Relaxed structures from a DFT study of atomic Cl adsorbed on Ni/Si-terminated NiSi(111) precovered with 6.9 Cl per nm²

They can include metastable forms and reference structures, such as a clean host or a free molecule. Learned potentials proposed many of the starting structures, and made any amorphous part.

A slab (Cl9Ni42Si48), relaxed in rev-vdW-DF2 with the first 51 atoms held:
99
Lattice="12.2077 0 0 -3.6401 9.4845 0 0 0 22.5" pbc="T T F"
Si 10.925 0.632 6
Si 5.643 3.794 6
Si 0.36 6.955 6
Ni 10.224 2.833 6.214
Ni 4.942 5.995 6.214
Ni -0.341 9.156 6.214
Si 5.426 0.475 6.349
Si 0.144 3.637 6.349
Si 7.069 6.798 6.349
Si 1.746 1.488 6.425
Si 8.671 4.65 6.425
Si 3.389 7.811 6.425
Ni 3.874 2.291 6.56
Ni -1.409 5.453 6.56
Ni 5.516 8.614 6.56
Si 8.455 1.331 6.774
Si 3.172 4.492 6.774
Si -2.11 7.654 6.774
Ni 6.365 2.25 7.511
Ni 1.083 5.412 7.511
Ni 8.008 8.573 7.511
Ni -0.119 1.743 7.78
Ni 6.806 4.905 7.78
Ni 1.523 8.066 7.78
Si 9.998 2.662 8.517
Si 4.716 5.824 8.517
Si -0.567 8.985 8.517
Ni 2.372 1.702 8.731
Ni 9.297 4.863 8.731
Ni 4.015 8.025 8.731
Si 6.102 0.357 8.942
Si 4.499 2.505 8.866
Si 0.82 3.518 8.942
Si -0.783 5.667 8.866
Si 7.745 6.68 8.942
Si 6.142 8.828 8.866
Ni 8.229 1.16 9.077
Ni 2.947 4.321 9.077
Ni -2.336 7.483 9.077
Si 0.603 0.2 9.291
Si 7.528 3.361 9.291
Si 2.246 6.522 9.291
Ni 10.721 1.119 10.028
Ni 5.438 4.28 10.028
Ni 0.156 7.441 10.028
Ni 4.236 0.612 10.297
Ni -1.046 3.773 10.297
Ni 5.879 6.934 10.297
Si 2.147 1.531 11.033
Si 9.072 4.692 11.033
Si 3.789 7.854 11.033
Ni 6.719 0.603 11.225
Ni 1.437 3.764 11.225
Ni 8.362 6.926 11.225
Si 8.851 1.39 11.412
Si 5.151 2.404 11.403
Si 3.568 4.552 11.412
Si -0.132 5.565 11.403
Si -1.714 7.713 11.412
Si 6.793 8.727 11.403
Ni 0.387 0.055 11.579
Ni 7.312 3.216 11.579
Ni 2.029 6.378 11.579
Si -0.323 2.247 11.771
Si 6.602 5.408 11.771
Si 1.32 8.57 11.771
Ni 3.291 2.62 12.844
Ni 9.698 3.1 12.767
Ni -1.992 5.782 12.844
Ni 4.416 6.262 12.767
Ni 4.934 8.943 12.844
Ni -0.867 9.423 12.767
Si 6.58 0.342 13.564
Ni 5.737 2.498 13.573
Si 1.298 3.503 13.564
Ni 0.455 5.66 13.572
Si 8.222 6.665 13.564
Ni 7.38 8.821 13.572
Ni -0.478 1.87 13.918
Ni 6.446 5.031 13.918
Ni 1.164 8.193 13.918
Si 7.811 3.127 14.004
Si 2.529 6.287 14.004
Si -2.754 9.449 14.005
Si 9.533 1.095 14.16
Si 4.25 4.257 14.16
Si -1.032 7.418 14.16
Si 4.201 0.967 14.272
Si -1.082 4.128 14.272
Si 5.843 7.29 14.272
Cl 0.651 1.069 15.887
Cl 7.576 4.231 15.887
Cl 2.294 7.392 15.886
Cl 9.122 1.139 16.226
Cl 3.84 4.3 16.226
Cl -1.443 7.461 16.226
Cl 4.06 0.981 16.339
Cl -1.223 4.143 16.339
Cl 5.702 7.304 16.339

A slab (Cl9Ni42Si48), relaxed in rev-vdW-DF2 with the first 51 atoms held:
99
Lattice="12.2077 0 0 -3.6401 9.4845 0 0 0 22.5" pbc="T T F"
Si 10.925 0.632 6
Si 5.643 3.794 6
Si 0.36 6.955 6
Ni 10.224 2.833 6.214
Ni 4.942 5.995 6.214
Ni -0.341 9.156 6.214
Si 5.426 0.475 6.349
Si 0.144 3.637 6.349
Si 7.069 6.798 6.349
Si 1.746 1.488 6.425
Si 8.671 4.65 6.425
Si 3.389 7.811 6.425
Ni 3.874 2.291 6.56
Ni -1.409 5.453 6.56
Ni 5.516 8.614 6.56
Si 8.455 1.331 6.774
Si 3.172 4.492 6.774
Si -2.11 7.654 6.774
Ni 6.365 2.25 7.511
Ni 1.083 5.412 7.511
Ni 8.008 8.573 7.511
Ni -0.119 1.743 7.78
Ni 6.806 4.905 7.78
Ni 1.523 8.066 7.78
Si 9.998 2.662 8.517
Si 4.716 5.824 8.517
Si -0.567 8.985 8.517
Ni 2.372 1.702 8.731
Ni 9.297 4.863 8.731
Ni 4.015 8.025 8.731
Si 6.102 0.357 8.942
Si 4.499 2.505 8.866
Si 0.82 3.518 8.942
Si -0.783 5.667 8.866
Si 7.745 6.68 8.942
Si 6.142 8.828 8.866
Ni 8.229 1.16 9.077
Ni 2.947 4.321 9.077
Ni -2.336 7.483 9.077
Si 0.603 0.2 9.291
Si 7.528 3.361 9.291
Si 2.246 6.522 9.291
Ni 10.721 1.119 10.028
Ni 5.438 4.28 10.028
Ni 0.156 7.441 10.028
Ni 4.236 0.612 10.297
Ni -1.046 3.773 10.297
Ni 5.879 6.934 10.297
Si 2.147 1.531 11.033
Si 9.072 4.692 11.033
Si 3.789 7.854 11.033
Ni 6.719 0.603 11.225
Ni 1.437 3.764 11.225
Ni 8.362 6.926 11.226
Si 8.851 1.39 11.412
Si 5.151 2.404 11.403
Si 3.568 4.551 11.412
Si -0.132 5.565 11.403
Si -1.714 7.713 11.412
Si 6.793 8.727 11.403
Ni 0.387 0.055 11.579
Ni 7.312 3.216 11.579
Ni 2.03 6.378 11.579
Si -0.323 2.247 11.771
Si 6.602 5.408 11.771
Si 1.32 8.57 11.771
Ni 3.291 2.62 12.844
Ni 9.698 3.1 12.767
Ni -1.991 5.782 12.844
Ni 4.416 6.262 12.766
Ni 4.934 8.943 12.844
Ni -0.867 9.423 12.767
Si 6.58 0.342 13.564
Ni 5.738 2.498 13.573
Si 1.297 3.503 13.564
Ni 0.455 5.659 13.572
Si 8.222 6.664 13.564
Ni 7.38 8.821 13.572
Ni -0.478 1.869 13.918
Ni 6.446 5.031 13.918
Ni 1.164 8.193 13.918
Si 7.811 3.128 14.005
Si 2.529 6.287 14.004
Si -2.754 9.448 14.005
Si 9.534 1.095 14.159
Si 4.25 4.257 14.16
Si -1.032 7.418 14.16
Si 4.201 0.967 14.272
Si -1.082 4.128 14.272
Si 5.843 7.29 14.272
Cl 0.651 1.069 15.887
Cl 7.576 4.231 15.887
Cl 2.294 7.393 15.886
Cl 9.121 1.139 16.225
Cl 3.839 4.3 16.226
Cl -1.443 7.461 16.226
Cl 4.06 0.981 16.339
Cl -1.222 4.142 16.339
Cl 5.702 7.304 16.339

A slab (Cl9Ni42Si48), relaxed in rev-vdW-DF2 with the first 51 atoms held:
99
Lattice="12.2077 0 0 -3.6401 9.4845 0 0 0 22.5" pbc="T T F"
Si 10.925 0.632 6
Si 5.643 3.794 6
Si 0.36 6.955 6
Ni 10.224 2.833 6.214
Ni 4.942 5.995 6.214
Ni -0.341 9.156 6.214
Si 5.426 0.475 6.349
Si 0.144 3.637 6.349
Si 7.069 6.798 6.349
Si 1.746 1.488 6.425
Si 8.671 4.65 6.425
Si 3.389 7.811 6.425
Ni 3.874 2.291 6.56
Ni -1.409 5.453 6.56
Ni 5.516 8.614 6.56
Si 8.455 1.331 6.774
Si 3.172 4.492 6.774
Si -2.11 7.654 6.774
Ni 6.365 2.25 7.511
Ni 1.083 5.412 7.511
Ni 8.008 8.573 7.511
Ni -0.119 1.743 7.78
Ni 6.806 4.905 7.78
Ni 1.523 8.066 7.78
Si 9.998 2.662 8.517
Si 4.716 5.824 8.517
Si -0.567 8.985 8.517
Ni 2.372 1.702 8.731
Ni 9.297 4.863 8.731
Ni 4.015 8.025 8.731
Si 6.102 0.357 8.942
Si 4.499 2.505 8.866
Si 0.82 3.518 8.942
Si -0.783 5.667 8.866
Si 7.745 6.68 8.942
Si 6.142 8.828 8.866
Ni 8.229 1.16 9.077
Ni 2.947 4.321 9.077
Ni -2.336 7.483 9.077
Si 0.603 0.2 9.291
Si 7.528 3.361 9.291
Si 2.246 6.522 9.291
Ni 10.721 1.119 10.028
Ni 5.438 4.28 10.028
Ni 0.156 7.441 10.028
Ni 4.236 0.612 10.297
Ni -1.046 3.773 10.297
Ni 5.879 6.934 10.297
Si 2.147 1.531 11.033
Si 9.072 4.692 11.033
Si 3.789 7.854 11.033
Ni 1.427 3.754 11.203
Ni 6.699 0.576 11.3
Ni 8.341 6.912 11.257
Si 8.85 1.369 11.402
Si 5.158 2.399 11.359
Si 3.564 4.529 11.406
Si -0.156 5.56 11.436
Si -1.729 7.697 11.396
Si 6.809 8.725 11.391
Ni 2.02 6.317 11.507
Ni 0.394 0.05 11.605
Ni 7.328 3.209 11.599
Si -0.321 2.244 11.766
Si 6.627 5.393 11.756
Si 1.302 8.524 11.811
Ni 9.727 3.096 12.722
Ni 4.497 6.241 12.675
Ni -0.818 9.45 12.683
Ni 3.297 2.627 12.809
Ni 4.956 8.923 12.816
Ni -2.046 5.781 12.887
Ni 5.746 2.455 13.498
Si 1.309 3.495 13.556
Ni 0.525 5.677 13.564
Ni 7.37 8.806 13.565
Si 6.594 0.262 13.678
Si 2.593 6.584 13.795
Ni -0.444 1.841 13.905
Ni 6.567 4.974 13.919
Si 7.839 2.872 13.992
Si 4.331 4.278 14.024
Si -1.065 7.481 14.016
Ni 1.128 8.262 14.035
Si -2.729 9.322 13.997
Si 9.556 1.058 14.21
Si -1.046 4.12 14.245
Si 8.425 6.811 14.191
Si 5.865 7.235 14.242
Si 4.189 1.033 14.268
Cl 0.73 1.005 15.833
Cl 7.452 3.939 15.858
Cl 3.724 4.46 16.028
Cl -0.233 7.555 16.019
Cl 5.265 7.332 16.223
Cl 9.332 1.079 16.305
Cl 4.079 1.245 16.329
Cl -1.23 4.175 16.309
Cl 8.674 6.852 16.306

A slab (Cl8Ni42Si48), relaxed in rev-vdW-DF2 with the first 51 atoms held:
98
Lattice="12.2077 0 0 -3.6401 9.4845 0 0 0 22.5" pbc="T T F"
Si 10.925 0.632 6
Si 5.643 3.794 6
Si 0.36 6.955 6
Ni 10.224 2.833 6.214
Ni 4.942 5.995 6.214
Ni -0.341 9.156 6.214
Si 5.426 0.475 6.349
Si 0.144 3.637 6.349
Si 7.069 6.798 6.349
Si 1.746 1.488 6.425
Si 8.671 4.65 6.425
Si 3.389 7.811 6.425
Ni 3.874 2.291 6.56
Ni -1.409 5.453 6.56
Ni 5.516 8.614 6.56
Si 8.455 1.331 6.774
Si 3.172 4.492 6.774
Si -2.11 7.654 6.774
Ni 6.365 2.25 7.511
Ni 1.083 5.412 7.511
Ni 8.008 8.573 7.511
Ni -0.119 1.743 7.78
Ni 6.806 4.905 7.78
Ni 1.523 8.066 7.78
Si 9.998 2.662 8.517
Si 4.716 5.824 8.517
Si -0.567 8.985 8.517
Ni 2.372 1.702 8.731
Ni 9.297 4.863 8.731
Ni 4.015 8.025 8.731
Si 6.102 0.357 8.942
Si 4.499 2.505 8.866
Si 0.82 3.518 8.942
Si -0.783 5.667 8.866
Si 7.745 6.68 8.942
Si 6.142 8.828 8.866
Ni 8.229 1.16 9.077
Ni 2.947 4.321 9.077
Ni -2.336 7.483 9.077
Si 0.603 0.2 9.291
Si 7.528 3.361 9.291
Si 2.246 6.522 9.291
Ni 10.721 1.119 10.028
Ni 5.438 4.28 10.028
Ni 0.156 7.441 10.028
Ni 4.236 0.612 10.297
Ni -1.046 3.773 10.297
Ni 5.879 6.934 10.297
Si 2.147 1.531 11.033
Si 9.072 4.692 11.033
Si 3.789 7.854 11.033
Ni 6.733 0.593 11.212
Ni 1.435 3.771 11.211
Ni 8.354 6.919 11.243
Si 8.853 1.396 11.414
Si 5.158 2.393 11.418
Si 3.57 4.563 11.396
Si -0.137 5.565 11.412
Si -1.722 7.689 11.393
Si 6.79 8.725 11.397
Ni 0.38 0.056 11.594
Ni 7.309 3.208 11.573
Ni 2.023 6.381 11.581
Si -0.316 2.248 11.76
Si 6.585 5.398 11.781
Si 1.323 8.58 11.818
Ni -0.835 9.447 12.6
Ni 3.289 2.641 12.814
Ni 9.703 3.098 12.781
Ni 4.4 6.281 12.758
Ni 4.938 8.956 12.842
Ni -2.003 5.785 12.855
Si 6.595 0.358 13.566
Ni 5.737 2.512 13.608
Si 1.317 3.567 13.553
Ni 0.415 5.706 13.59
Si 8.195 6.63 13.58
Ni 7.382 8.806 13.564
Ni -0.395 1.846 13.908
Ni 6.399 5.042 13.935
Si 7.816 3.198 14.006
Si 2.506 6.266 13.992
Ni 1.115 8.236 14.006
Si -2.71 9.304 13.975
Si 9.595 1.103 14.131
Si 4.189 0.962 14.165
Si 4.204 4.256 14.187
Si -1.068 4.109 14.264
Si 5.825 7.306 14.274
Si -1.094 7.434 14.25
Cl 0.863 1.057 15.802
Cl 7.591 4.247 15.917
Cl 2.31 7.384 15.879
Cl 9.153 1.155 16.189
Cl -1.183 4.096 16.332
Cl 3.833 4.097 16.265
Cl 5.664 7.296 16.341
Cl -1.333 7.439 16.35
